Relaxed point defects in AlGeSe (R-3m)

Each is one defect in a periodic cell, named by the atoms that it adds and removes. Nearby atoms may have rearranged, and its site needn't be the most stable one. Unless it was free, the lattice is the bulk crystal's, which may come from another functional.

One Al vacancy (Al15Ge16Se16, charge -1), relaxed in r2SCAN+rVV10:
47
Lattice="1.9295 -10.0258 0 -9.6473 -3.3419 0 0 -4.4559 -11.2652" pbc="T T T"
Ge -7.623 -13.415 -10.871
Ge -2.018 -10.067 -10.883
Ge -0.01 -6.614 -10.909
Ge -5.773 -16.731 -10.786
Ge -3.852 -13.381 -10.796
Ge 0 -13.368 -10.789
Ge -5.78 -10.025 -10.808
Ge -3.869 -6.675 -10.808
Al -7.712 -13.379 -8.403
Al -3.861 -13.39 -8.36
Al -0.002 -13.403 -8.352
Al -5.777 -10.025 -8.371
Al -1.928 -10.037 -8.409
Al -3.873 -6.692 -8.366
Al 0.002 -6.702 -8.418
Al -7.715 -6.713 -8.346
Se -5.801 -14.496 -7.301
Se -7.72 -11.16 -7.338
Se -3.843 -11.149 -7.312
Se 0.006 -11.142 -7.344
Se -5.778 -7.818 -7.267
Se -1.914 -7.818 -7.342
Se -3.862 -4.478 -7.274
Se 0.002 -4.504 -7.295
Se -3.888 -13.312 -3.969
Se -1.973 -9.989 -3.962
Se -7.731 -13.373 -3.936
Se -5.814 -9.998 -3.925
Se -7.737 -6.678 -3.852
Se -3.829 -6.643 -3.943
Se -1.901 -3.334 -3.866
Se 0.004 -6.602 -3.778
Al -0.043 -11.193 -2.977
Al -5.822 -7.702 -2.965
Al -7.702 -4.51 -2.967
Al -3.813 -4.364 -2.986
Al -7.798 -11.129 -2.938
Al -3.883 -11.107 -2.915
Al -1.859 -7.754 -2.947
Ge -7.704 -11.2 -0.472
Ge -3.875 -11.139 -0.456
Ge -5.731 -7.772 -0.498
Ge -1.932 -7.848 -0.486
Ge -7.677 -4.442 -0.502
Ge -3.907 -4.415 -0.515
Ge -1.986 -1.081 -0.506
Ge 0.003 -4.477 -0.097

One Al vacancy (Al15Ge16Se16, charge -3), relaxed in r2SCAN+rVV10:
47
Lattice="1.9295 -10.0258 0 -9.6473 -3.3419 0 0 -4.4559 -11.2652" pbc="T T T"
Ge -7.823 -13.308 -10.86
Ge -1.818 -9.969 -10.875
Ge 0.01 -6.803 -10.853
Ge -5.799 -16.712 -10.775
Ge -3.864 -13.353 -10.795
Ge 0.004 -13.379 -10.797
Ge -5.775 -10.022 -10.818
Ge -3.841 -6.693 -10.821
Al -7.72 -13.376 -8.431
Al -3.866 -13.385 -8.358
Al 0.011 -13.384 -8.357
Al -5.784 -10.05 -8.383
Al -1.915 -10.033 -8.444
Al -3.848 -6.709 -8.381
Al 0.002 -6.701 -8.419
Al -7.724 -6.699 -8.334
Se -5.79 -14.492 -7.28
Se -7.708 -11.16 -7.31
Se -3.844 -11.154 -7.302
Se 0.007 -11.147 -7.311
Se -5.772 -7.826 -7.288
Se -1.919 -7.824 -7.307
Se -3.859 -4.486 -7.29
Se 0.005 -4.483 -7.27
Se -7.649 -6.621 -3.959
Se -1.999 -3.285 -3.985
Se -7.729 -13.39 -3.891
Se -3.905 -13.313 -3.893
Se -5.823 -9.993 -3.885
Se -1.986 -9.994 -3.89
Se -0.002 -6.742 -3.943
Se -3.827 -6.646 -3.888
Al -0.043 -11.217 -2.919
Al -7.82 -11.132 -2.896
Al -3.895 -11.106 -2.86
Al -5.837 -7.692 -2.904
Al -1.847 -7.748 -2.889
Al -7.715 -4.528 -2.891
Al -3.802 -4.358 -2.927
Ge 0.007 -4.445 -0.877
Ge -3.837 -4.471 -0.461
Ge -1.9 -1.12 -0.45
Ge -7.718 -11.119 -0.431
Ge -3.866 -11.136 -0.41
Ge -5.812 -7.807 -0.441
Ge -1.929 -7.781 -0.429
Ge -7.737 -4.457 -0.427

One Al vacancy (Al15Ge16Se16, charge -2, atomic moments summing to 0.5 μB), relaxed in r2SCAN+rVV10:
47
Lattice="1.9295 -10.0258 0 -9.6473 -3.3419 0 0 -4.4559 -11.2652" pbc="T T T"
Ge -7.692 -13.377 -10.86
Ge -1.954 -10.034 -10.87
Ge -0.006 -6.669 -10.87
Ge -5.781 -16.723 -10.777
Ge -3.861 -13.372 -10.79
Ge 0.005 -13.369 -10.798
Ge -5.783 -10.027 -10.817
Ge -3.854 -6.685 -10.821
Al -7.716 -13.377 -8.416
Al -3.86 -13.39 -8.353
Al 0.006 -13.396 -8.359
Al -5.781 -10.036 -8.38
Al -1.92 -10.035 -8.425
Al -3.857 -6.704 -8.379
Al 0.004 -6.704 -8.417
Al -7.72 -6.71 -8.336
Se -5.796 -14.496 -7.29
Se -7.716 -11.161 -7.325
Se -3.845 -11.151 -7.307
Se 0.007 -11.144 -7.334
Se -5.769 -7.822 -7.277
Se -1.912 -7.823 -7.325
Se -3.855 -4.488 -7.282
Se 0.002 -4.495 -7.279
Se -7.732 -13.377 -3.923
Se -3.895 -13.312 -3.939
Se -5.819 -9.996 -3.912
Se -1.979 -9.99 -3.933
Se -7.711 -6.659 -3.884
Se -3.829 -6.643 -3.923
Se -1.932 -3.318 -3.909
Se 0.001 -6.644 -3.83
Al -0.043 -11.201 -2.955
Al -3.808 -4.361 -2.962
Al -7.805 -11.13 -2.917
Al -3.889 -11.106 -2.893
Al -1.857 -7.75 -2.916
Al -5.828 -7.7 -2.941
Al -7.711 -4.514 -2.933
Ge -7.701 -11.165 -0.457
Ge -5.762 -7.791 -0.481
Ge -1.938 -7.824 -0.458
Ge 0 -4.463 -0.457
Ge -7.706 -4.442 -0.471
Ge -3.884 -4.444 -0.498
Ge -1.949 -1.091 -0.49
Ge -3.87 -11.138 -0.437

One Ge vacancy (Al16Ge15Se16, charge +2), relaxed in r2SCAN+rVV10:
47
Lattice="1.9295 -10.0258 0 -9.6473 -3.3419 0 0 -4.4559 -11.2652" pbc="T T T"
Ge -8.64 -12.836 -11.259
Ge -5.856 -16.598 -10.795
Ge -3.977 -13.361 -10.795
Ge -0.027 -13.437 -10.767
Ge -1.774 -10.119 -10.787
Ge 0.157 -6.785 -10.785
Ge -3.854 -6.69 -10.76
Ge -5.743 -9.968 -10.748
Al -7.903 -13.269 -8.712
Al -3.894 -13.34 -8.353
Al -7.775 -6.676 -8.353
Al -0.04 -13.394 -8.32
Al -5.803 -9.988 -8.299
Al -1.931 -10.025 -8.316
Al -3.895 -6.674 -8.304
Al -0.014 -6.692 -8.314
Se -5.976 -14.377 -7.561
Se -7.733 -11.204 -7.369
Se 0.046 -11.118 -7.385
Se -3.863 -11.124 -7.279
Se -5.845 -7.759 -7.252
Se -1.946 -7.798 -7.279
Se -0.028 -4.473 -7.275
Se -3.913 -4.441 -7.259
Se -7.642 -13.377 -3.976
Se -3.759 -13.404 -3.999
Se -1.828 -10.089 -4.005
Se -5.729 -10.047 -3.973
Se -3.807 -6.722 -3.976
Se -7.719 -6.731 -3.863
Se 0.06 -6.641 -3.881
Se -1.696 -3.472 -3.684
Al -3.779 -11.172 -2.953
Al -1.869 -7.861 -2.958
Al -7.66 -11.157 -2.938
Al 0.101 -11.17 -2.9
Al -5.738 -7.82 -2.935
Al -7.629 -4.454 -2.935
Al -3.782 -4.506 -2.9
Al 0.232 -4.58 -2.53
Ge -3.826 -11.155 -0.495
Ge -7.837 -11.051 -0.47
Ge -1.931 -7.883 -0.509
Ge -5.912 -7.732 -0.466
Ge -3.703 -4.483 -0.458
Ge -7.644 -4.408 -0.487
Ge -1.826 -1.243 -0.458

One Ge vacancy (Al16Ge15Se16, charge -2), loosely relaxed in r2SCAN+rVV10:
47
Lattice="1.9295 -10.0258 0 -9.6473 -3.3419 0 0 -4.4559 -11.2652" pbc="T T T"
Ge -1.992 -10.073 -10.958
Ge -0.01 -6.712 -11.05
Ge -7.619 -13.417 -10.934
Ge 0.019 -13.357 -10.855
Ge -5.79 -10.039 -10.889
Ge -3.841 -6.688 -10.885
Ge -5.723 -16.78 -10.802
Ge -3.853 -13.43 -10.806
Al 0.005 -6.723 -8.584
Al -7.694 -13.389 -8.5
Al -1.935 -10.053 -8.521
Al -3.869 -13.417 -8.378
Al 0.009 -13.408 -8.422
Al -5.781 -10.042 -8.449
Al -7.691 -6.728 -8.372
Al -3.854 -6.708 -8.439
Se -7.732 -11.159 -7.416
Se -3.842 -11.158 -7.369
Se 0.009 -11.143 -7.422
Se -1.893 -7.831 -7.422
Se 0.01 -4.54 -7.38
Se -5.813 -14.515 -7.314
Se -5.747 -7.843 -7.308
Se -3.847 -4.498 -7.324
Se -7.749 -13.329 -3.99
Se -3.896 -13.279 -4.032
Se -5.84 -9.961 -3.971
Se -1.992 -9.935 -4.018
Se -3.821 -6.623 -3.996
Se -1.965 -3.265 -4.003
Se -7.759 -6.664 -3.861
Se 0.002 -6.452 -3.529
Al -0.066 -11.152 -3.021
Al -3.903 -11.074 -2.969
Al -5.809 -7.667 -2.98
Al -7.704 -4.468 -3.003
Al -3.822 -4.338 -3.028
Al -7.778 -11.118 -2.905
Al -1.889 -7.736 -2.917
Ge -3.9 -4.444 -0.562
Ge -1.951 -1.071 -0.556
Ge -7.629 -11.218 -0.46
Ge -3.862 -11.164 -0.506
Ge -1.967 -7.869 -0.477
Ge -5.699 -7.808 -0.524
Ge -7.7 -4.457 -0.548
Al 0.023 -4.565 -0.42

One Ge vacancy (Al16Ge15Se16, charge -4), loosely relaxed in r2SCAN+rVV10:
47
Lattice="1.9295 -10.0258 0 -9.6473 -3.3419 0 0 -4.4559 -11.2652" pbc="T T T"
Ge -1.819 -9.955 -10.956
Ge -7.828 -13.302 -10.934
Ge 0.001 -13.348 -10.86
Ge -5.795 -10.037 -10.871
Ge -0.007 -6.804 -10.946
Ge -3.843 -6.691 -10.888
Ge -5.795 -16.696 -10.812
Ge -3.864 -13.36 -10.814
Al -7.64 -13.432 -8.516
Al -1.96 -10.048 -8.534
Al -0.013 -6.667 -8.521
Al -3.887 -13.425 -8.361
Al 0.063 -13.355 -8.418
Al -5.781 -10.109 -8.436
Al -7.702 -6.656 -8.355
Al -3.834 -6.714 -8.446
Se -7.747 -11.181 -7.436
Se 0.004 -11.11 -7.426
Se -5.753 -7.863 -7.374
Se -1.909 -7.831 -7.411
Se -3.805 -4.485 -7.367
Se -3.899 -11.225 -7.302
Se 0.041 -4.41 -7.295
Se -5.7 -14.55 -7.178
Se -2.003 -9.992 -3.95
Se -0.002 -6.775 -4.039
Se -7.632 -6.607 -4.02
Se -1.974 -3.294 -3.976
Se -7.721 -13.409 -3.94
Se -3.902 -13.307 -3.947
Se -5.83 -9.984 -3.944
Se -3.811 -6.638 -3.938
Al -0.056 -11.196 -2.955
Al -7.824 -11.135 -2.951
Al -3.815 -4.354 -2.954
Al -3.905 -11.104 -2.909
Al -5.833 -7.685 -2.945
Al -1.838 -7.744 -2.932
Al -7.706 -4.53 -2.922
Al 0.019 -4.456 -0.921
Ge -7.708 -11.109 -0.493
Ge -3.87 -11.126 -0.462
Ge -5.804 -7.824 -0.492
Ge -1.951 -7.769 -0.472
Ge -3.858 -4.484 -0.501
Ge -7.75 -4.441 -0.459
Ge -1.904 -1.09 -0.498

One Ge vacancy (Al16Ge15Se16, charge +1, atomic moments summing to 0.6 μB), relaxed in r2SCAN+rVV10:
47
Lattice="1.9295 -10.0258 0 -9.6473 -3.3419 0 0 -4.4559 -11.2652" pbc="T T T"
Ge -8.626 -12.844 -11.261
Ge -5.831 -16.644 -10.805
Ge -3.932 -13.362 -10.809
Ge -0.002 -13.401 -10.785
Ge -5.755 -10.004 -10.765
Ge -1.773 -10.045 -10.814
Ge 0.092 -6.823 -10.81
Ge -3.852 -6.687 -10.775
Al -7.943 -13.242 -8.763
Al -3.898 -13.336 -8.371
Al -1.959 -10.015 -8.355
Al -7.779 -6.673 -8.368
Al -0.034 -6.672 -8.352
Al -0.039 -13.376 -8.341
Al -5.815 -9.996 -8.319
Al -3.899 -6.671 -8.319
Se -6.001 -14.361 -7.607
Se -7.755 -11.19 -7.386
Se 0.023 -11.102 -7.404
Se -3.874 -11.126 -7.279
Se -5.848 -7.762 -7.262
Se -1.958 -7.791 -7.285
Se -0.034 -4.459 -7.275
Se -3.914 -4.436 -7.27
Se -7.642 -13.391 -3.982
Se -3.763 -13.411 -3.984
Se -5.718 -10.055 -3.969
Se -1.827 -10.084 -3.991
Se -3.799 -6.718 -3.978
Se 0.081 -6.655 -3.861
Se -7.7 -6.744 -3.844
Se -1.667 -3.489 -3.636
Al -7.641 -11.18 -2.904
Al -3.778 -11.175 -2.938
Al 0.104 -11.174 -2.884
Al -5.713 -7.828 -2.901
Al -1.861 -7.85 -2.935
Al -7.637 -4.469 -2.91
Al -3.776 -4.509 -2.883
Al 0.274 -4.607 -2.473
Ge -3.826 -11.158 -0.482
Ge -1.918 -7.842 -0.489
Ge -7.673 -4.445 -0.466
Ge -7.771 -11.03 -0.448
Ge -5.903 -7.793 -0.445
Ge -3.748 -4.481 -0.446
Ge -1.846 -1.199 -0.448

One Ge vacancy (Al16Ge15Se16, charge -1, atomic moments summing to 0.6 μB), loosely relaxed in r2SCAN+rVV10:
47
Lattice="1.9295 -10.0258 0 -9.6473 -3.3419 0 0 -4.4559 -11.2652" pbc="T T T"
Ge -7.913 -13.255 -11.092
Ge -1.773 -9.907 -11.124
Ge -0.018 -6.889 -11.136
Ge -3.868 -6.68 -10.852
Ge -5.743 -16.712 -10.755
Ge 0.007 -13.353 -10.821
Ge -5.801 -10.041 -10.819
Ge -3.845 -13.404 -10.749
Al -7.778 -13.342 -8.628
Al -1.859 -10.008 -8.645
Al 0.016 -6.761 -8.65
Al -0.002 -13.39 -8.392
Al -5.795 -10.02 -8.387
Al -3.856 -6.696 -8.397
Al -3.842 -13.405 -8.329
Al -7.693 -6.701 -8.336
Se -3.775 -11.104 -7.454
Se -1.875 -7.832 -7.456
Se -5.871 -14.448 -7.397
Se -7.744 -11.171 -7.422
Se 0.01 -11.123 -7.435
Se 0.007 -4.566 -7.438
Se -5.762 -7.807 -7.259
Se -3.834 -4.492 -7.265
Se -7.745 -13.34 -3.981
Se -3.882 -13.341 -4.045
Se -5.83 -9.992 -3.968
Se -1.947 -9.992 -4.045
Se -3.869 -6.656 -3.98
Se -1.784 -3.41 -3.63
Se -7.9 -6.774 -3.506
Se -0.004 -6.447 -3.476
Al -3.88 -11.108 -2.983
Al -7.736 -11.148 -2.854
Al -0.041 -11.146 -2.939
Al -5.779 -7.755 -2.866
Al -1.933 -7.794 -2.905
Al -7.717 -4.437 -2.921
Al -3.858 -4.396 -2.942
Al 0.064 -4.506 -1.481
Ge -3.846 -11.142 -0.518
Ge -1.949 -7.825 -0.471
Ge -3.885 -4.466 -0.503
Ge -7.699 -4.43 -0.486
Ge -1.93 -1.092 -0.501
Ge -7.65 -11.155 -0.415
Ge -5.744 -7.844 -0.425

One Ge vacancy (Al16Ge15Se16, charge -3, atomic moments summing to 0.3 μB), loosely relaxed in r2SCAN+rVV10:
47
Lattice="1.9295 -10.0258 0 -9.6473 -3.3419 0 0 -4.4559 -11.2652" pbc="T T T"
Ge -7.752 -13.342 -10.936
Ge 0.002 -13.35 -10.853
Ge -5.8 -10.034 -10.872
Ge -1.899 -10.002 -10.935
Ge -3.837 -6.695 -10.88
Ge -0.005 -6.735 -10.935
Ge -5.772 -16.725 -10.827
Ge -3.852 -13.38 -10.842
Al -7.697 -13.391 -8.514
Al -1.955 -10.042 -8.511
Al -0.01 -6.676 -8.502
Al -3.871 -13.394 -8.399
Al 0.022 -13.373 -8.412
Al -5.789 -10.066 -8.434
Al -7.728 -6.697 -8.381
Al -3.851 -6.711 -8.435
Se -7.738 -11.17 -7.4
Se 0 -11.12 -7.404
Se -1.914 -7.826 -7.388
Se -5.778 -14.504 -7.306
Se -3.87 -11.177 -7.325
Se -5.774 -7.838 -7.345
Se -3.844 -4.485 -7.345
Se 0.004 -4.466 -7.301
Se -7.729 -13.404 -3.956
Se -3.899 -13.313 -3.974
Se -1.969 -9.982 -3.974
Se -7.643 -6.641 -3.998
Se -3.797 -6.626 -3.957
Se -1.946 -3.308 -3.979
Se -5.812 -9.997 -3.942
Se 0.019 -6.686 -3.93
Al -0.048 -11.208 -2.969
Al -5.805 -7.691 -2.969
Al -7.705 -4.533 -2.96
Al -3.805 -4.347 -2.978
Al -7.799 -11.146 -2.946
Al -3.872 -11.107 -2.931
Al -1.837 -7.747 -2.945
Al -0.003 -4.467 -0.688
Ge -7.689 -11.146 -0.487
Ge -3.858 -11.147 -0.479
Ge -5.771 -7.811 -0.511
Ge -1.945 -7.795 -0.489
Ge -3.878 -4.474 -0.52
Ge -7.734 -4.449 -0.5
Ge -1.918 -1.082 -0.51

One Se vacancy (Al16Ge16Se15, charge -2), loosely relaxed in r2SCAN+rVV10:
47
Lattice="1.9295 -10.0258 0 -9.6473 -3.3419 0 0 -4.4559 -11.2652" pbc="T T T"
Ge -5.752 -16.713 -10.801
Ge -7.731 -13.372 -10.775
Ge -0.056 -13.367 -10.837
Ge -3.87 -13.349 -10.814
Ge -5.816 -10.013 -10.812
Ge -1.937 -9.995 -10.774
Ge -3.837 -6.661 -10.822
Ge -0.004 -6.529 -10.718
Al 0.063 -13.784 -8.377
Al -3.926 -13.506 -8.36
Al -3.743 -6.765 -8.352
Al -7.716 -13.434 -8.313
Al -5.804 -10.124 -8.343
Al -1.861 -10.049 -8.317
Al -7.756 -7.168 -8.349
Al 0.008 -5.736 -8.325
Se -5.833 -14.727 -7.377
Se 0.025 -11.338 -7.389
Se -7.716 -11.189 -7.365
Se -1.754 -7.746 -7.382
Se -3.836 -11.243 -7.341
Se -5.628 -7.915 -7.303
Se -3.96 -4.558 -7.299
Se -7.729 -13.323 -4.014
Se -3.856 -13.328 -3.996
Se -5.81 -10.005 -3.956
Se -1.946 -9.966 -4.028
Se -7.755 -6.674 -3.985
Se -3.9 -6.642 -3.989
Se -1.926 -3.336 -3.986
Se -0.009 -6.606 -3.879
Al -0.017 -11.105 -2.959
Al -7.724 -11.134 -2.851
Al -3.849 -11.103 -2.907
Al -5.812 -7.776 -2.893
Al -1.967 -7.756 -2.906
Al -7.724 -4.426 -2.944
Al -3.866 -4.425 -2.891
Al -0.009 -4.377 -2.782
Ge -3.847 -11.115 -0.464
Ge -1.962 -7.748 -0.469
Ge -7.725 -4.429 -0.519
Ge -1.934 -1.094 -0.536
Ge -7.727 -11.151 -0.416
Ge -5.816 -7.79 -0.447
Ge -3.873 -4.444 -0.438
Ge -0.004 -4.343 -0.316

One Se vacancy (Al16Ge16Se15, charge -4), loosely relaxed in r2SCAN+rVV10:
47
Lattice="1.9295 -10.0258 0 -9.6473 -3.3419 0 0 -4.4559 -11.2652" pbc="T T T"
Ge -5.789 -16.696 -10.803
Ge -7.716 -13.42 -10.786
Ge -3.851 -13.373 -10.793
Ge 0.03 -13.393 -10.788
Ge -5.827 -10.015 -10.828
Ge -1.925 -10.033 -10.782
Ge -3.825 -6.664 -10.8
Ge -0.008 -6.58 -10.688
Al -5.891 -10.026 -8.354
Al -8.244 -7.014 -8.359
Al 0.557 -13.713 -8.332
Al -7.708 -13.487 -8.301
Al -3.881 -13.48 -8.32
Al -1.919 -10.058 -8.31
Al -3.808 -6.706 -8.309
Al -0.002 -6.004 -8.184
Se -7.741 -11.226 -7.384
Se -3.902 -11.192 -7.384
Se -0.025 -11.243 -7.36
Se -5.799 -7.808 -7.408
Se -3.84 -4.46 -7.366
Se -5.779 -14.593 -7.309
Se -1.925 -7.87 -7.316
Se -1.904 -9.978 -4.056
Se -7.708 -13.335 -4.043
Se -3.841 -13.33 -3.988
Se -5.77 -9.985 -4.011
Se -7.739 -6.676 -3.968
Se -3.887 -6.647 -4.001
Se -0.02 -6.616 -3.964
Se -1.917 -3.342 -3.98
Al -7.708 -11.118 -2.939
Al -3.82 -11.087 -2.902
Al 0.016 -11.103 -2.937
Al -5.785 -7.785 -2.89
Al -1.942 -7.776 -2.896
Al -7.73 -4.412 -2.911
Al -3.854 -4.435 -2.886
Al 0 -4.411 -2.794
Ge -7.72 -11.16 -0.531
Ge -3.849 -11.139 -0.467
Ge -7.754 -4.427 -0.501
Ge -1.917 -1.107 -0.524
Ge -5.799 -7.808 -0.442
Ge -1.908 -7.808 -0.447
Ge -3.862 -4.452 -0.435
Ge 0.011 -4.382 -0.341

One Se vacancy (Al16Ge16Se15, charge -1, atomic moments summing to 0.4 μB), relaxed in r2SCAN+rVV10:
47
Lattice="1.9295 -10.0258 0 -9.6473 -3.3419 0 0 -4.4559 -11.2652" pbc="T T T"
Ge -5.775 -16.737 -10.817
Ge -7.725 -13.372 -10.787
Ge -3.872 -13.366 -10.794
Ge -0.015 -13.397 -10.833
Ge -5.807 -10.02 -10.826
Ge -1.935 -10.003 -10.779
Ge -3.846 -6.678 -10.818
Ge 0.004 -6.58 -10.765
Al 0.107 -13.663 -8.368
Al -5.798 -10.082 -8.363
Al -7.817 -7.027 -8.36
Al -3.806 -6.733 -8.355
Al -3.895 -13.462 -8.342
Al -7.733 -13.386 -8.333
Al -1.872 -10.026 -8.327
Al 0.035 -5.989 -8.338
Se -5.845 -14.666 -7.355
Se 0.032 -11.287 -7.355
Se -7.757 -11.104 -7.371
Se -1.797 -7.702 -7.367
Se -3.845 -11.194 -7.321
Se -5.72 -7.872 -7.308
Se -3.894 -4.523 -7.292
Se -7.729 -13.332 -4.009
Se -3.849 -13.34 -3.995
Se -5.8 -10.015 -3.964
Se -1.95 -9.983 -3.989
Se -7.742 -6.691 -3.988
Se -3.875 -6.668 -3.965
Se -1.92 -3.348 -3.996
Se -0.012 -6.634 -3.891
Al -0.01 -11.128 -2.957
Al -7.719 -4.442 -2.96
Al -7.718 -11.132 -2.873
Al -3.861 -11.124 -2.894
Al -5.801 -7.791 -2.893
Al -1.948 -7.776 -2.869
Al -3.856 -4.44 -2.9
Al -0.005 -4.403 -2.815
Ge -7.721 -4.449 -0.528
Ge -1.935 -1.122 -0.524
Ge -7.72 -11.147 -0.43
Ge -3.857 -11.132 -0.44
Ge -5.804 -7.799 -0.445
Ge -1.947 -7.776 -0.419
Ge -3.868 -4.452 -0.448
Ge -0.004 -4.384 -0.353

One Se vacancy (Al16Ge16Se15, charge -3, atomic moments summing to 0.3 μB), loosely relaxed in r2SCAN+rVV10:
47
Lattice="1.9295 -10.0258 0 -9.6473 -3.3419 0 0 -4.4559 -11.2652" pbc="T T T"
Ge -5.733 -16.678 -10.834
Ge -7.73 -13.386 -10.779
Ge -3.857 -13.362 -10.825
Ge -0.061 -13.365 -10.845
Ge -5.823 -10.021 -10.816
Ge -1.933 -10.014 -10.782
Ge -3.834 -6.668 -10.824
Ge -0.007 -6.481 -10.6
Al 0.169 -13.72 -8.389
Al -3.913 -13.54 -8.368
Al -7.852 -7.077 -8.394
Al -7.685 -13.471 -8.311
Al -5.84 -10.154 -8.344
Al -1.916 -10.104 -8.317
Al -3.761 -6.803 -8.346
Al 0.015 -5.621 -8.175
Se -7.7 -11.265 -7.357
Se -3.867 -11.292 -7.353
Se 0.015 -11.331 -7.396
Se -5.704 -7.914 -7.368
Se -1.872 -7.899 -7.358
Se -5.806 -14.732 -7.35
Se -3.91 -4.553 -7.348
Se -1.911 -9.956 -4.075
Se -7.72 -13.321 -4.011
Se -3.845 -13.332 -3.997
Se -5.794 -9.986 -3.987
Se -7.764 -6.663 -3.954
Se -3.911 -6.636 -4.023
Se -1.918 -3.331 -3.969
Se 0.001 -6.578 -3.884
Al -7.71 -11.116 -2.874
Al -3.817 -11.08 -2.944
Al -0.01 -11.095 -2.94
Al -5.804 -7.773 -2.894
Al -1.967 -7.745 -2.939
Al -7.721 -4.409 -2.911
Al -3.86 -4.431 -2.892
Al -0.011 -4.368 -2.731
Ge -3.82 -11.111 -0.513
Ge -1.96 -7.757 -0.506
Ge -7.744 -4.422 -0.488
Ge -1.92 -1.102 -0.518
Ge -7.731 -11.156 -0.446
Ge -5.811 -7.801 -0.447
Ge -3.873 -4.456 -0.44
Ge -0.002 -4.301 -0.255

One interstitial Al atom (Al17Ge16Se16, charge +3), relaxed in r2SCAN+rVV10:
49
Lattice="1.9295 -10.0258 0 -9.6473 -3.3419 0 0 -4.4559 -11.2652" pbc="T T T"
Al -5.786 -14.484 -11.254
Ge -5.773 -16.891 -10.775
Ge -7.895 -13.262 -10.791
Ge -3.695 -13.294 -10.775
Ge -1.94 -10.027 -10.793
Ge -0.004 -6.683 -10.792
Ge -0.087 -13.432 -10.716
Ge -5.776 -9.918 -10.718
Ge -3.736 -6.751 -10.706
Al -7.757 -13.362 -8.311
Al -3.822 -13.368 -8.295
Al -0.005 -13.386 -8.263
Al -5.789 -10.044 -8.268
Al -1.92 -10.04 -8.331
Al -7.711 -6.747 -8.294
Al -3.837 -6.714 -8.257
Al -0.001 -6.719 -8.331
Se -5.79 -14.501 -7.375
Se -7.715 -11.16 -7.258
Se -3.843 -11.156 -7.268
Se 0.002 -11.159 -7.261
Se 0.006 -4.495 -7.273
Se -5.778 -7.819 -7.237
Se -1.902 -7.837 -7.248
Se -3.859 -4.483 -7.236
Se -7.731 -13.355 -4.005
Se -3.86 -13.351 -4.015
Se -1.929 -10.011 -4.012
Se -7.727 -6.667 -4.036
Se 0.003 -6.659 -4.038
Se -3.862 -6.648 -3.999
Se -1.955 -3.306 -4.024
Se -5.786 -10.009 -3.901
Al -7.752 -11.141 -2.978
Al -3.82 -11.147 -2.963
Al -1.921 -7.782 -3.012
Al -5.793 -7.739 -2.978
Al -7.715 -4.442 -3.006
Al -0.02 -4.428 -3.017
Al -0.007 -11.129 -2.941
Al -3.857 -4.425 -2.942
Ge -1.837 -7.735 -0.559
Ge -7.727 -4.569 -0.556
Ge -0.123 -4.39 -0.567
Ge -7.877 -11.212 -0.498
Ge -3.681 -11.246 -0.483
Ge -5.802 -7.622 -0.498
Ge -3.852 -4.458 -0.481
Ge -1.917 -1.115 -0.48

One interstitial Al atom (Al17Ge16Se16, charge -1), loosely relaxed in r2SCAN+rVV10:
49
Lattice="1.9295 -10.0258 0 -9.6473 -3.3419 0 0 -4.4559 -11.2652" pbc="T T T"
Ge -1.912 -10.049 -10.961
Ge -5.786 -16.75 -10.788
Ge -7.691 -13.392 -10.752
Ge 0.016 -13.429 -10.763
Ge -0.005 -6.714 -10.753
Ge -3.869 -13.4 -10.731
Ge -5.794 -10.078 -10.746
Ge -3.843 -6.71 -10.74
Al -2.17 -11.649 -8.957
Al -0.77 -9.243 -8.811
Al -0.254 -13.365 -8.304
Al -7.894 -13.243 -8.294
Al -5.777 -10.084 -8.284
Al -3.856 -6.773 -8.275
Al 0.019 -6.75 -8.261
Al -7.811 -6.722 -8.33
Al -3.923 -13.503 -8.223
Se -5.907 -14.539 -7.297
Se -5.831 -7.841 -7.297
Se -0.09 -4.471 -7.329
Se -3.95 -11.235 -7.217
Se -1.969 -7.772 -7.161
Se -0.033 -11.185 -7.131
Se -7.647 -11.078 -7.13
Se -3.952 -4.647 -7.132
Se -1.945 -10.068 -4.011
Se -7.703 -6.682 -4.017
Se -3.867 -6.689 -3.984
Se 0.007 -6.709 -3.975
Se -1.945 -3.36 -3.981
Se -7.722 -13.381 -3.912
Se -3.875 -13.38 -3.949
Se -5.782 -10.042 -3.919
Al -1.944 -7.838 -2.97
Al 0.016 -4.459 -2.965
Al -3.841 -11.156 -2.86
Al -0.021 -11.164 -2.894
Al -5.792 -7.798 -2.886
Al -7.71 -4.493 -2.868
Al -3.87 -4.472 -2.884
Al -7.721 -11.147 -2.85
Ge -1.918 -7.908 -0.517
Ge 0.082 -4.455 -0.515
Ge -7.723 -11.16 -0.409
Ge -3.845 -11.175 -0.409
Ge -5.781 -7.822 -0.444
Ge -7.712 -4.502 -0.421
Ge -3.911 -4.461 -0.423
Ge -1.936 -1.161 -0.449
